Relaxed structures from a DFT study of one H2 molecule in amorphous Al2O3

They can include metastable forms, forms that only their symmetry keeps from distorting, and reference structures, such as a clean host or a free molecule. Many lattices were held, and may come from another functional. Learned potentials proposed many of the starting structures, and made any amorphous part.

A cell of the film with one added H2 (44 Al, 2 H and 66 O atoms), relaxed in r2SCAN+rVV10:
112
Lattice="10.4533 0.2593 -0.0187 0.2616 10.7563 0.1645 -0.0175 0.165 10.5289" pbc="T T T"
Al 1.967 8.169 0.343
O 1.643 9.905 0.389
O 0.422 1.437 0.497
O 4.86 3.983 0.493
Al 0.283 5.634 0.719
O 6.378 7.197 0.728
Al 7.424 5.785 0.944
Al 2.068 0.731 1.007
O 0.574 3.97 0.999
Al 8.31 9.637 1.158
O 1.511 6.754 1.337
O 9.427 10.981 1.446
Al 6.929 1.859 1.492
O 2.786 2.447 1.484
O 9.105 6.203 1.451
Al 4.787 7.47 1.505
O 7.04 10.847 1.939
O 8.357 2.79 2.158
Al 9.704 1.604 2.251
Al 1.522 3.315 2.316
Al 5.034 4.352 2.279
O 6.764 4.93 2.343
O 4.086 6.056 2.307
O 5.639 2.507 2.506
O 4.778 8.915 2.549
O 8.584 8.636 2.676
O 2.189 10.821 2.816
Al 9.315 7.007 3.028
O 0.55 2.148 3.144
Al 2.341 6.334 3.101
Al 5.931 10.173 3.086
Al 7.945 4.064 3.414
O 1.947 4.58 3.379
O 4.374 0.359 3.527
H 6.458 6.857 3.517
Al 3.368 9.722 3.596
O 9.191 0.711 3.746
O 0.474 6.75 3.665
O 2.489 8.13 3.674
H 6.13 7.392 3.922
Al 4.639 2.106 4.001
O 4.6 4.062 4.021
Al 8.693 9.901 3.991
O 8.612 5.726 4.058
Al 1.607 1.053 4.258
O 2.874 2.289 4.479
O 6.998 10.04 4.47
Al 0.967 8.068 4.691
O 8.243 3.065 4.851
Al 2.69 4.001 5.009
O 3.1 5.776 5.114
O 9.821 9.028 5.053
O 2.651 10.262 5.204
Al 9.115 1.525 5.364
Al 4.943 5.199 5.427
O 5.614 1.811 5.507
O 0.443 1.38 5.611
O 6.688 4.943 5.607
Al 7.992 6.144 5.679
O 5.007 6.953 6.023
O 7.644 7.785 6.028
Al 6.579 10.976 6.117
O 1.549 7.635 6.257
O 8.436 10.913 6.254
Al 3.215 6.97 6.417
O 5.26 9.754 6.369
Al 7.806 3.769 6.484
O 4.185 3.9 6.509
O 1.66 3.808 6.614
Al 8.778 9.133 6.633
Al 3.55 10.226 6.75
Al 0.47 2.52 6.948
Al 6.022 8.194 6.872
O 9.104 2.568 7.055
O 8.708 5.294 7.072
Al 5.033 2.282 7.236
O 3.579 1.146 7.284
O 3.385 8.482 7.531
Al 1.424 8.696 7.694
O 6.217 0.948 7.757
O 10.074 8.864 7.754
Al 2.999 4.252 7.912
O 7.376 9.254 7.861
O 1.961 10.344 7.851
O 6.892 3.4 7.963
O 3.27 6.01 8.016
Al 2.36 0.938 8.547
O 0.932 1.955 8.53
O 5.563 7.601 8.566
Al 8.293 2.451 8.824
O 4.511 3.186 8.812
Al 8.779 5.45 8.903
Al 3.84 7.438 8.917
Al 7.487 10.691 8.893
O 8.8 0.74 9.12
O 8.298 7.22 9.175
O 9.405 3.759 9.33
O 1.436 7.902 9.273
Al 9.962 7.948 9.273
O 2.208 3.861 9.509
O 10.355 6.175 9.538
Al 6.052 3.782 9.636
Al 6.872 8.103 9.589
Al 0.586 3.117 9.968
O 7.259 5.084 9.96
O 3.131 1.2 10.102
O 6.983 2.361 10.276
O 7.116 9.699 10.319
Al 3.536 3.018 10.415
Al 10.373 10.927 10.511
O 3.708 7.987 10.617
O 9.705 9.155 10.573

A cell of the film with one added H2 (44 Al, 2 H and 66 O atoms), relaxed in r2SCAN+rVV10:
112
Lattice="10.4533 0.2593 -0.0187 0.2616 10.7563 0.1645 -0.0175 0.165 10.5289" pbc="T T T"
Al 1.964 8.162 0.343
O 1.66 9.907 0.386
O 0.419 1.439 0.496
O 4.859 3.994 0.495
Al 0.279 5.634 0.724
O 6.375 7.197 0.72
Al 2.065 0.741 1.013
O 0.567 3.968 1.001
Al 7.418 5.787 0.955
Al 8.324 9.629 1.159
O 1.509 6.75 1.343
Al 6.924 1.854 1.492
O 2.786 2.459 1.491
O 9.101 6.204 1.453
Al 4.788 7.453 1.507
O 9.435 10.975 1.451
O 7.039 10.839 1.936
O 8.348 2.795 2.159
Al 9.697 1.609 2.252
Al 1.514 3.316 2.318
Al 5.029 4.351 2.284
O 4.09 6.05 2.325
O 6.75 4.948 2.358
O 5.637 2.507 2.505
O 4.809 8.874 2.579
O 8.57 8.632 2.683
O 2.199 10.817 2.816
Al 9.308 7.006 3.032
O 0.55 2.14 3.142
Al 2.341 6.329 3.113
Al 5.944 10.154 3.094
Al 7.929 4.071 3.419
O 1.938 4.576 3.384
O 4.381 0.347 3.517
Al 3.375 9.713 3.6
O 9.184 0.718 3.746
O 0.466 6.749 3.668
O 2.485 8.13 3.672
Al 4.638 2.097 3.998
O 4.592 4.053 4.022
Al 8.695 9.906 3.991
O 8.59 5.738 4.057
Al 1.607 1.048 4.257
O 2.875 2.281 4.478
O 7.007 10.05 4.481
Al 0.964 8.069 4.689
O 8.243 3.072 4.851
Al 2.692 3.995 5.008
O 3.092 5.774 5.105
O 9.824 9.036 5.052
O 2.654 10.26 5.203
Al 9.114 1.53 5.366
Al 4.939 5.2 5.416
O 5.614 1.811 5.505
O 0.443 1.381 5.611
O 6.682 4.944 5.606
Al 7.985 6.146 5.681
O 5.007 6.961 5.982
O 7.64 7.791 6.008
Al 6.587 10.981 6.123
O 1.545 7.635 6.253
O 8.445 10.917 6.262
Al 3.215 6.973 6.403
O 5.261 9.765 6.376
Al 7.805 3.774 6.486
O 4.184 3.904 6.504
O 1.659 3.808 6.611
Al 8.78 9.135 6.629
Al 6.018 8.192 6.848
Al 3.55 10.234 6.75
Al 0.468 2.524 6.945
O 9.101 2.572 7.054
O 8.704 5.299 7.072
Al 5.035 2.29 7.233
O 3.575 1.163 7.276
O 3.388 8.476 7.517
Al 1.428 8.697 7.69
O 6.239 0.963 7.756
O 10.075 8.869 7.754
Al 2.997 4.255 7.907
O 7.371 9.254 7.85
O 1.97 10.346 7.852
O 6.89 3.412 7.965
O 3.273 6.011 8.001
Al 2.359 0.949 8.541
O 0.929 1.961 8.527
O 5.569 7.58 8.546
Al 8.289 2.451 8.824
O 4.508 3.195 8.812
Al 8.777 5.452 8.906
Al 3.841 7.433 8.911
Al 7.504 10.687 8.887
H 4.844 9.955 9.034
O 8.81 0.742 9.124
O 8.304 7.223 9.164
O 9.401 3.76 9.329
O 1.444 7.9 9.267
Al 9.969 7.947 9.271
O 2.201 3.875 9.507
O 10.355 6.174 9.542
Al 6.05 3.788 9.638
Al 6.872 8.096 9.577
H 4.644 10.276 9.676
Al 0.582 3.121 9.966
O 7.26 5.087 9.969
O 3.113 1.232 10.104
O 6.978 2.361 10.275
O 7.157 9.685 10.312
Al 3.527 3.039 10.418
Al 10.383 10.926 10.515
O 3.703 7.952 10.623
O 9.733 9.147 10.583

A cell of the film with one added H2 (44 Al, 2 H and 66 O atoms), relaxed in r2SCAN+rVV10:
112
Lattice="10.4533 0.2593 -0.0187 0.2616 10.7563 0.1645 -0.0175 0.165 10.5289" pbc="T T T"
Al 1.967 8.169 0.34
O 1.637 9.904 0.388
O 0.423 1.44 0.503
O 4.858 3.976 0.493
Al 0.277 5.633 0.721
O 6.38 7.208 0.716
Al 7.416 5.791 0.945
Al 2.069 0.723 1.009
O 0.578 3.97 0.999
Al 8.301 9.647 1.154
O 1.509 6.755 1.336
O 9.1 6.206 1.446
O 9.414 10.996 1.44
Al 6.93 1.856 1.495
O 2.795 2.43 1.486
Al 4.796 7.467 1.502
O 7.032 10.843 1.943
Al 9.7 1.619 2.248
O 8.348 2.804 2.166
Al 1.535 3.31 2.306
Al 5.02 4.354 2.277
O 6.735 4.95 2.34
O 4.093 6.059 2.308
O 5.644 2.51 2.51
O 4.809 8.87 2.592
O 8.57 8.644 2.673
O 2.194 10.806 2.816
Al 9.292 7.013 3.024
O 0.559 2.147 3.14
Al 2.343 6.329 3.082
Al 5.941 10.155 3.1
Al 7.887 4.072 3.423
O 1.996 4.574 3.352
O 4.375 0.346 3.514
Al 3.372 9.704 3.602
O 9.197 0.718 3.744
O 0.453 6.723 3.667
O 2.474 8.118 3.666
Al 4.641 2.091 3.994
O 4.596 4.055 4.023
O 8.525 5.774 4.039
Al 8.7 9.909 3.986
Al 1.609 1.04 4.254
O 2.877 2.276 4.478
O 7.012 10.054 4.48
H 10.39 4.112 4.743
Al 0.958 8.045 4.688
O 8.201 3.054 4.848
Al 2.717 3.986 5.009
O 9.821 9.026 5.048
O 3.093 5.76 5.129
H 10.502 4.724 5.151
O 2.656 10.252 5.203
Al 9.114 1.532 5.366
Al 4.94 5.199 5.424
O 5.606 1.801 5.501
O 0.447 1.377 5.608
O 6.679 4.94 5.608
Al 7.959 6.16 5.679
O 5.007 6.958 5.993
O 7.629 7.804 6.015
Al 6.585 10.978 6.119
O 1.547 7.623 6.255
O 8.445 10.92 6.263
Al 3.217 6.963 6.418
O 5.26 9.762 6.367
Al 7.808 3.777 6.485
O 4.217 3.899 6.514
Al 8.777 9.139 6.631
O 1.722 3.775 6.656
Al 3.551 10.226 6.75
Al 0.49 2.518 6.948
Al 6.013 8.2 6.854
O 9.118 2.586 7.045
O 8.695 5.313 7.067
Al 5.031 2.278 7.227
O 3.577 1.144 7.286
O 3.386 8.476 7.524
Al 1.423 8.692 7.689
O 10.074 8.86 7.749
O 6.219 0.954 7.752
O 1.963 10.339 7.848
Al 3.03 4.241 7.926
O 7.378 9.26 7.861
O 6.906 3.405 7.968
O 3.287 6.005 8.021
Al 2.358 0.932 8.548
O 0.925 1.943 8.537
O 5.565 7.607 8.553
Al 8.304 2.459 8.821
O 4.518 3.177 8.813
Al 8.776 5.457 8.903
Al 3.845 7.441 8.917
Al 7.49 10.701 8.889
O 8.805 0.747 9.113
O 8.298 7.225 9.17
O 9.412 3.768 9.328
O 1.437 7.903 9.27
Al 9.961 7.952 9.273
O 2.218 3.852 9.519
O 10.354 6.18 9.539
Al 6.058 3.779 9.639
Al 6.874 8.117 9.573
Al 0.592 3.118 9.967
O 7.258 5.086 9.963
O 3.134 1.187 10.102
O 6.99 2.359 10.278
O 7.112 9.71 10.313
Al 3.542 3.002 10.417
Al 10.369 10.933 10.511
O 3.711 7.993 10.619
O 9.7 9.162 10.571

A cell of the film with one added H2 (44 Al, 2 H and 66 O atoms), relaxed in r2SCAN+rVV10:
112
Lattice="10.4533 0.2593 -0.0187 0.2616 10.7563 0.1645 -0.0175 0.165 10.5289" pbc="T T T"
Al 1.971 8.171 0.337
O 1.642 9.913 0.374
O 0.428 1.439 0.495
O 4.866 3.984 0.491
Al 0.286 5.641 0.734
O 6.375 7.199 0.715
Al 2.082 0.734 0.995
O 0.578 3.972 0.999
Al 7.421 5.791 0.953
O 9.118 0.269 1.246
Al 8.288 9.647 1.154
O 1.518 6.764 1.345
Al 6.932 1.851 1.491
O 2.794 2.448 1.475
O 9.105 6.204 1.461
Al 4.791 7.458 1.504
O 7.021 10.84 1.94
Al 9.689 1.622 2.241
O 8.348 2.809 2.162
Al 1.527 3.308 2.31
Al 5.035 4.35 2.279
O 4.093 6.048 2.313
O 6.75 4.956 2.357
O 5.644 2.507 2.506
H 0.299 8.902 2.595
O 4.82 8.868 2.589
O 8.537 8.63 2.678
H 0.762 9.476 2.728
O 2.248 10.812 2.804
Al 9.3 7.003 3.042
O 0.565 2.123 3.128
Al 2.359 6.319 3.131
Al 5.949 10.148 3.106
Al 7.922 4.077 3.423
O 1.948 4.565 3.38
O 4.394 0.34 3.543
Al 3.402 9.698 3.618
O 9.188 0.711 3.734
O 0.468 6.734 3.671
O 2.532 8.101 3.716
Al 4.649 2.096 3.999
O 4.599 4.055 4.02
Al 8.697 9.898 3.995
O 8.583 5.74 4.066
Al 1.619 1.047 4.254
O 2.884 2.278 4.476
O 7.013 10.047 4.489
Al 0.962 8.07 4.677
O 8.244 3.071 4.85
Al 2.695 3.987 5.009
O 3.09 5.765 5.106
O 9.809 9.016 5.062
O 2.644 10.258 5.201
Al 9.116 1.529 5.358
Al 4.939 5.197 5.418
O 5.621 1.815 5.508
O 0.446 1.382 5.601
O 6.682 4.94 5.613
Al 7.98 6.147 5.69
O 5.001 6.957 5.985
O 7.629 7.789 6.016
Al 6.583 10.979 6.123
O 1.537 7.637 6.25
O 8.445 10.922 6.263
Al 3.208 6.976 6.396
O 5.253 9.762 6.362
Al 7.81 3.771 6.487
O 4.183 3.899 6.503
O 1.661 3.803 6.611
Al 8.773 9.134 6.633
Al 3.545 10.228 6.748
Al 6.01 8.196 6.847
Al 0.473 2.516 6.944
O 9.111 2.575 7.051
O 8.704 5.3 7.078
Al 5.029 2.283 7.232
O 3.573 1.15 7.277
O 3.382 8.482 7.518
Al 1.417 8.695 7.688
O 6.21 0.951 7.756
O 10.067 8.868 7.761
O 7.368 9.259 7.85
O 1.96 10.343 7.848
Al 2.999 4.255 7.905
O 6.901 3.402 7.967
O 3.269 6.014 8
Al 2.359 0.937 8.544
O 0.932 1.955 8.529
O 5.56 7.599 8.546
Al 8.3 2.455 8.822
O 4.517 3.192 8.807
Al 8.78 5.455 8.911
Al 3.836 7.44 8.906
Al 7.487 10.694 8.883
O 8.803 0.742 9.101
O 8.297 7.227 9.171
O 9.41 3.763 9.331
O 1.438 7.904 9.269
Al 9.959 7.954 9.281
O 2.212 3.865 9.505
Al 6.059 3.783 9.637
O 10.352 6.183 9.553
Al 6.865 8.106 9.574
Al 0.59 3.123 9.966
O 7.265 5.085 9.97
O 3.141 1.203 10.092
O 6.989 2.359 10.275
O 7.111 9.703 10.306
Al 3.542 3.022 10.407
Al 10.364 10.938 10.502
O 3.713 7.989 10.614
O 9.702 9.163 10.586

A cell of the film with one added H2 (44 Al, 2 H and 66 O atoms), relaxed in r2SCAN+rVV10:
112
Lattice="10.4533 0.2593 -0.0187 0.2616 10.7563 0.1645 -0.0175 0.165 10.5289" pbc="T T T"
Al 1.94 8.209 0.313
O 1.611 9.945 0.37
O 0.386 1.477 0.502
O 4.824 4.016 0.483
Al 0.247 5.67 0.693
O 6.34 7.235 0.702
Al 7.379 5.823 0.931
Al 2.035 0.767 1.003
O 0.539 4.009 0.99
Al 8.266 9.686 1.127
O 9.125 0.269 1.264
O 1.495 6.779 1.292
O 9.066 6.245 1.417
Al 6.899 1.898 1.48
O 2.752 2.486 1.482
Al 4.759 7.5 1.489
O 6.999 10.885 1.916
O 8.318 2.844 2.147
Al 9.669 1.657 2.231
Al 1.486 3.356 2.31
Al 4.994 4.387 2.267
O 6.71 4.99 2.336
O 4.051 6.09 2.29
O 5.614 2.549 2.498
O 8.515 8.683 2.647
O 4.788 8.91 2.57
O 2.166 10.842 2.804
Al 2.3 6.376 3.047
Al 9.254 7.063 2.987
O 0.523 2.179 3.135
Al 5.916 10.194 3.079
Al 7.882 4.115 3.41
O 1.901 4.628 3.374
O 4.351 0.385 3.496
O 0.428 6.84 3.579
O 2.471 8.158 3.639
Al 3.355 9.746 3.585
O 9.156 0.76 3.724
Al 4.61 2.13 3.982
O 4.545 4.089 4.003
O 8.544 5.798 4.019
Al 8.667 9.949 3.958
Al 1.578 1.077 4.242
O 2.845 2.312 4.461
O 6.984 10.094 4.461
Al 0.944 8.122 4.649
O 8.228 3.114 4.837
Al 2.671 4.022 4.998
O 9.797 9.076 5.018
O 3.066 5.79 5.127
O 2.632 10.289 5.187
Al 9.088 1.569 5.345
H 0.142 5.531 5.272
Al 4.908 5.229 5.405
O 5.588 1.843 5.487
O 6.655 4.963 5.548
O 0.416 1.395 5.6
Al 7.946 6.18 5.656
Al 6.297 0.256 5.937
H 0.211 5.41 6.003
O 4.987 6.987 5.978
O 7.612 7.828 5.979
O 1.542 7.701 6.213
O 8.419 10.958 6.248
O 5.235 9.791 6.345
Al 3.195 7.006 6.397
Al 7.766 3.803 6.471
O 4.186 3.931 6.502
O 1.679 3.771 6.634
Al 8.754 9.17 6.598
Al 3.528 10.261 6.737
Al 5.996 8.229 6.832
Al 0.456 2.513 6.952
O 9.083 2.616 7.043
O 8.599 5.339 7.088
Al 5.014 2.317 7.222
O 3.557 1.177 7.281
O 3.366 8.513 7.517
O 6.189 0.974 7.738
Al 1.399 8.732 7.667
O 10.047 8.883 7.719
O 7.355 9.282 7.829
O 1.94 10.378 7.832
O 6.845 3.416 7.941
Al 2.994 4.271 7.909
O 3.247 6.039 8.001
Al 2.341 0.961 8.546
O 0.892 1.958 8.545
O 5.542 7.629 8.531
Al 8.261 2.488 8.81
O 4.475 3.216 8.805
Al 8.732 5.49 8.901
Al 3.821 7.469 8.898
Al 7.467 10.718 8.861
O 8.77 0.778 9.103
O 8.268 7.26 9.173
O 1.403 7.943 9.248
O 9.37 3.797 9.324
Al 9.931 7.987 9.251
O 2.175 3.888 9.501
O 10.324 6.209 9.51
Al 6.015 3.812 9.625
Al 6.837 8.139 9.565
O 7.215 5.118 9.947
Al 0.551 3.151 9.961
O 3.107 1.231 10.104
O 6.953 2.4 10.263
O 7.078 9.739 10.288
Al 3.501 3.05 10.411
O 9.671 9.2 10.549
Al 10.341 10.969 10.496
O 3.684 8.029 10.597

A cell of the film with one added H2 (44 Al, 2 H and 66 O atoms), relaxed in r2SCAN+rVV10:
112
Lattice="10.6139 0.2019 -0.0812 0.2051 10.4397 0.0817 -0.0817 0.0798 10.5084" pbc="T T T"
Al 2.661 0.4 -0.014
O 9.329 0.873 0.033
O 2.848 6.069 0.127
Al 6.62 8.234 0.24
O 5.593 1.756 0.25
O 0.606 4.599 0.355
O 4.905 7.866 0.373
Al 4.938 3.393 0.639
O 8.576 5.206 0.749
Al 1.169 6.331 0.689
Al 9.087 7.192 0.718
Al 0.094 1.56 0.844
O 1.859 2.155 0.932
O 5.494 5.131 0.927
O 6.831 9.943 0.885
Al 0.594 8.964 0.972
Al 4.228 6.458 1.147
Al 8.567 10.39 1.245
O 9.479 8.921 1.327
O 3.558 0.176 1.604
Al 5.32 0.542 1.576
O 9.816 3.019 1.603
O 7.36 7.296 1.706
O 1.731 7.826 1.664
O 0.761 0.077 1.781
Al 7.088 5.202 1.774
O 10.371 6.5 1.819
Al 10.369 4.736 2.024
O 4.267 3.112 2.319
O 6.971 3.41 2.323
Al 2.493 2.917 2.468
O 8.484 0.918 2.596
Al 2.237 0.071 2.806
Al 8.584 2.751 2.847
O 1.309 4.108 2.909
O 3.746 6.567 2.879
O 5.949 0.997 3.175
Al 2.219 7.493 3.259
Al 5.671 2.739 3.404
O 9.367 4.432 3.542
O 6.944 5.649 3.522
Al 7.227 7.484 3.504
O 2.333 1.605 3.637
O 2.55 9.122 3.899
O 5.615 7.958 4.1
Al 7.695 0.572 4.199
O 1.389 6.327 4.217
O 7.675 9.172 4.199
O 8.148 2.326 4.538
Al 4.42 6.769 4.52
Al 8.315 5.31 4.626
Al 1.088 4.558 4.685
O 8.6 7.014 4.706
O 5.297 2.804 5.127
O 2.65 3.838 5.12
Al 1.983 2.045 5.357
O 0.356 2.821 5.363
Al 9.065 8.572 5.356
Al 6.089 9.121 5.414
O 4.64 10.178 5.397
O 9.356 10.478 5.441
O 4.939 5.485 5.53
O 3.131 7.527 5.639
O 0.248 8.35 5.577
O 1.592 0.272 5.766
Al 9.295 2.85 5.785
Al 3.111 9.376 5.753
O 6.739 0.377 5.859
Al 1.345 6.994 5.898
Al 5.116 1.245 6.054
Al 4.127 3.896 6.055
O 8.462 4.422 6.165
O 0.503 5.399 6.19
Al 0.309 9.996 6.275
O 3.364 1.943 6.507
O 5.88 7.893 6.694
H 6.662 3.307 6.939
O 8.315 8.746 7.002
O 9.101 1.836 7.191
Al 5.204 6.206 7.2
Al 8.42 10.607 7.159
H 6.383 3.227 7.631
O 3.293 9.49 7.627
O 4.369 4.583 7.681
O 5.145 1.16 7.834
O 1.2 7.217 7.775
Al 8.057 4.756 7.885
Al 0.514 5.554 7.914
O 6.88 6.03 7.904
O 10.481 9.998 7.861
Al 3.385 0.832 7.991
Al 7.215 7.85 8.084
O 4.135 6.875 8.513
O 1.763 4.555 8.555
O 9.587 5.409 8.552
O 7.566 0.639 8.7
Al 0.765 8.591 8.831
Al 8.902 1.878 8.998
Al 4.305 8.606 9
O 6.098 9.012 8.987
O 2.279 1.604 9.095
Al 3.362 5.258 9.051
O 8.105 3.502 9.177
Al 5.871 0.485 9.292
O 10.509 2.795 9.603
O 4.248 10.328 9.738
Al 1.732 3.209 9.788
O 7.931 7.677 9.808
Al 9.518 4.34 10.046
O 3.5 3.782 10.135
O 1.592 9.607 10.103
O 0.096 7.561 10.168

A cell of the film with one added H2 (44 Al, 2 H and 66 O atoms), relaxed in r2SCAN+rVV10:
112
Lattice="10.6139 0.2019 -0.0812 0.2051 10.4397 0.0817 -0.0817 0.0798 10.5084" pbc="T T T"
Al 2.668 0.41 -0.015
O 9.327 0.874 0.028
O 2.839 6.093 0.12
Al 6.615 8.23 0.244
O 5.575 1.712 0.276
O 0.61 4.595 0.352
O 4.897 7.871 0.371
Al 4.964 3.396 0.6
O 8.556 5.189 0.721
Al 1.161 6.334 0.689
Al 9.079 7.189 0.713
Al 0.094 1.553 0.846
O 1.859 2.138 0.931
O 6.831 9.923 0.909
O 5.473 5.152 0.97
Al 0.589 8.968 0.973
Al 4.217 6.467 1.154
Al 8.563 10.385 1.239
O 9.475 8.916 1.321
O 3.55 0.157 1.609
Al 5.313 0.52 1.6
O 9.82 3.016 1.603
O 7.362 7.283 1.708
O 1.713 7.825 1.672
O 0.743 0.075 1.795
Al 7.08 5.208 1.775
O 10.355 6.486 1.809
Al 10.376 4.725 2.026
O 4.28 3.103 2.305
O 6.974 3.408 2.313
Al 2.508 2.918 2.458
O 8.48 0.914 2.588
Al 2.226 0.076 2.808
Al 8.582 2.745 2.84
O 1.319 4.107 2.907
O 3.732 6.581 2.883
O 5.949 0.994 3.193
Al 2.209 7.502 3.265
Al 5.674 2.742 3.403
O 9.365 4.431 3.541
O 6.936 5.644 3.527
Al 7.223 7.478 3.508
O 2.336 1.611 3.636
O 2.541 9.13 3.904
O 5.611 7.96 4.099
Al 7.694 0.566 4.193
O 1.38 6.329 4.216
O 7.674 9.164 4.198
O 8.152 2.318 4.528
Al 4.412 6.775 4.519
Al 8.303 5.3 4.624
Al 1.09 4.56 4.685
O 8.593 7.003 4.717
O 5.326 2.819 5.142
O 2.653 3.845 5.127
Al 1.983 2.051 5.356
O 0.353 2.83 5.364
Al 9.064 8.567 5.356
Al 6.084 9.125 5.411
O 4.641 10.187 5.402
O 9.353 10.469 5.433
O 4.93 5.494 5.532
O 3.126 7.534 5.636
O 0.246 8.351 5.58
O 1.587 0.28 5.769
Al 9.287 2.841 5.779
Al 3.108 9.385 5.753
O 6.74 0.371 5.86
Al 1.345 7 5.895
Al 5.129 1.257 6.057
Al 4.137 3.895 6.054
O 8.42 4.396 6.164
O 0.496 5.406 6.191
Al 0.304 10.001 6.276
O 3.371 1.947 6.5
O 5.879 7.899 6.695
O 8.318 8.743 7.004
O 9.118 1.811 7.174
Al 5.208 6.212 7.195
Al 8.412 10.601 7.154
O 3.296 9.497 7.624
O 4.382 4.579 7.684
O 5.158 1.198 7.84
O 1.219 7.226 7.774
Al 8.104 4.806 7.865
Al 0.534 5.569 7.912
O 6.887 6.034 7.896
O 10.486 9.995 7.864
Al 3.394 0.841 7.989
Al 7.21 7.861 8.085
O 1.769 4.554 8.547
O 4.14 6.876 8.51
O 9.609 5.446 8.557
O 7.569 0.639 8.7
Al 0.774 8.596 8.833
Al 8.925 1.864 8.977
Al 4.305 8.611 8.999
O 6.097 9.02 8.989
O 2.288 1.614 9.091
O 8.148 3.504 9.092
Al 3.352 5.271 9.057
H 5.55 3.81 9.191
Al 5.868 0.497 9.298
H 6.216 3.719 9.546
O 10.514 2.793 9.602
O 4.245 10.332 9.727
Al 1.732 3.212 9.791
O 7.922 7.675 9.807
Al 9.528 4.343 10.032
O 1.591 9.618 10.111
O 3.47 3.801 10.161
O 0.097 7.565 10.164

A cell of the film with one added H2 (44 Al, 2 H and 66 O atoms), relaxed in r2SCAN+rVV10:
112
Lattice="10.6139 0.2019 -0.0812 0.2051 10.4397 0.0817 -0.0817 0.0798 10.5084" pbc="T T T"
Al 2.664 0.379 -0.017
O 9.303 0.934 0.028
O 2.851 6.058 0.131
Al 6.616 8.232 0.231
O 5.599 1.76 0.264
O 0.592 4.608 0.362
O 4.9 7.868 0.372
Al 4.943 3.393 0.653
O 8.567 5.19 0.735
Al 1.17 6.322 0.694
Al 9.081 7.19 0.672
Al 0.091 1.579 0.833
O 1.852 2.177 0.941
O 5.493 5.135 0.935
Al 0.598 8.955 0.937
O 6.817 9.945 0.873
Al 4.225 6.461 1.151
O 9.457 8.945 1.171
Al 8.55 10.411 1.202
O 3.553 0.178 1.605
Al 5.316 0.543 1.58
O 9.823 3.022 1.621
O 0.762 0.076 1.739
O 7.373 7.303 1.702
O 1.716 7.818 1.668
Al 7.088 5.204 1.775
O 10.34 6.517 1.818
Al 10.351 4.747 2.029
O 4.264 3.117 2.336
O 6.969 3.41 2.329
Al 2.484 2.938 2.477
O 8.483 0.896 2.584
Al 2.223 0.086 2.796
Al 8.581 2.739 2.843
O 1.302 4.138 2.916
O 3.734 6.576 2.881
O 5.946 0.997 3.18
H 10.205 8.351 3.242
Al 2.213 7.506 3.268
Al 5.673 2.738 3.418
O 9.345 4.436 3.545
O 6.93 5.658 3.52
Al 7.227 7.489 3.504
H 10.351 9.052 3.461
O 2.307 1.615 3.635
O 2.522 9.143 3.9
O 5.609 7.969 4.084
Al 7.706 0.555 4.197
O 1.368 6.355 4.236
O 7.673 9.163 4.212
O 8.161 2.303 4.527
Al 4.423 6.778 4.516
Al 8.287 5.303 4.632
Al 1.09 4.573 4.695
O 8.598 7.004 4.723
O 2.656 3.845 5.121
O 5.329 2.815 5.151
Al 1.975 2.055 5.363
O 0.349 2.839 5.369
Al 9.091 8.561 5.371
Al 6.084 9.127 5.403
O 4.638 10.192 5.396
O 9.373 10.457 5.443
O 4.926 5.49 5.526
O 3.14 7.544 5.629
O 0.265 8.339 5.734
O 1.58 0.287 5.785
Al 9.284 2.845 5.781
Al 3.103 9.393 5.752
O 6.743 0.374 5.858
Al 1.375 6.992 5.934
Al 5.13 1.254 6.061
Al 4.139 3.89 6.063
O 8.403 4.39 6.165
O 0.516 5.4 6.209
Al 0.308 10.013 6.341
O 3.365 1.954 6.507
O 5.873 7.898 6.681
O 8.316 8.746 7.008
O 9.113 1.811 7.176
Al 5.209 6.203 7.191
Al 8.403 10.598 7.159
O 3.299 9.499 7.624
O 4.413 4.568 7.687
O 5.154 1.189 7.837
O 1.275 7.182 7.814
Al 8.076 4.79 7.873
Al 0.544 5.544 7.933
O 6.885 6.038 7.876
O 10.485 10.001 7.924
Al 3.393 0.843 7.993
Al 7.201 7.856 8.07
O 9.601 5.422 8.547
O 4.148 6.869 8.511
O 1.789 4.532 8.557
O 7.564 0.636 8.699
Al 0.787 8.562 8.828
Al 8.893 1.886 8.976
Al 4.305 8.607 8.993
O 6.094 9.017 8.979
O 2.271 1.59 9.104
O 8.091 3.51 9.115
Al 3.385 5.246 9.054
Al 5.87 0.497 9.295
O 10.507 2.814 9.593
O 4.257 10.335 9.733
Al 1.746 3.201 9.793
O 7.902 7.644 9.785
Al 9.514 4.344 10.03
O 3.512 3.772 10.14
O 0.106 7.525 10.149
O 1.63 9.564 10.094
